Relaxed structures from a DFT study of cleavage through a sheet of Pd on Al sites in the (111) plane of Al (Fm-3m); 3.63 Pd per nm² or 1 per 4 primitive cells of the plane, neutral cell, cut between atomic planes 2.30 Å apart

They can include metastable forms, forms that only their symmetry keeps from distorting, and reference structures, such as a clean host or a free molecule. Many lattices were held, and may come from another functional. Learned potentials proposed many of the starting structures, and made any amorphous part.

A slab (27 Al and 1 Pd atoms), relaxed in r2SCAN with the first 4 atoms held:
28
Lattice="5.6401 0 0 2.82 4.8844 0 0 0 26.3" pbc="T T F"
Al 1.41 0.814 13.158
Al 4.23 0.814 13.158
Al 2.82 3.256 13.158
Al 5.64 3.256 13.158
Al 1.406 0.812 6.209
Al 4.226 0.812 6.207
Al 2.817 3.254 6.207
Al 5.636 3.254 6.207
Al 2.818 1.627 8.533
Al 5.638 1.627 8.533
Al 4.228 4.068 8.533
Al 7.048 4.069 8.53
Al 4.229 2.441 10.839
Al 7.049 2.442 10.844
Al 5.639 4.883 10.844
Al 8.458 4.883 10.844
Al 2.816 1.626 15.48
Al 5.647 1.626 15.48
Al 4.232 4.077 15.48
Al 7.052 4.071 15.457
Al 4.233 2.444 17.72
Al 7.053 2.456 17.779
Al 5.654 4.88 17.779
Al 8.453 4.88 17.782
Pd 1.42 0.819 19.83
Al 4.234 0.831 20.067
Al 5.629 3.25 20.066
Al 2.837 3.25 20.067

A periodic cell of the crystal with a sheet of the guest (Al27Pd), relaxed in r2SCAN with its height free:
{"group": "R-3m", "cell": {"a": 5.64, "c": 48.136}, "sites": [["Al", "6c", 0, 0, 0.1428], ["Al", "6c", 0, 0, 0.2857], ["Al", "6c", 0, 0, 0.4283], ["Al", "9e", 0, 0.5, 0], ["Al", "18h", 0, 0.5, 0.7134], ["Al", "18h", 0.0003, 0.5001, 0.8572], ["Al", "18h", 0.0006, 0.5003, 0.572], ["Pd", "3a", 0, 0, 0]]}
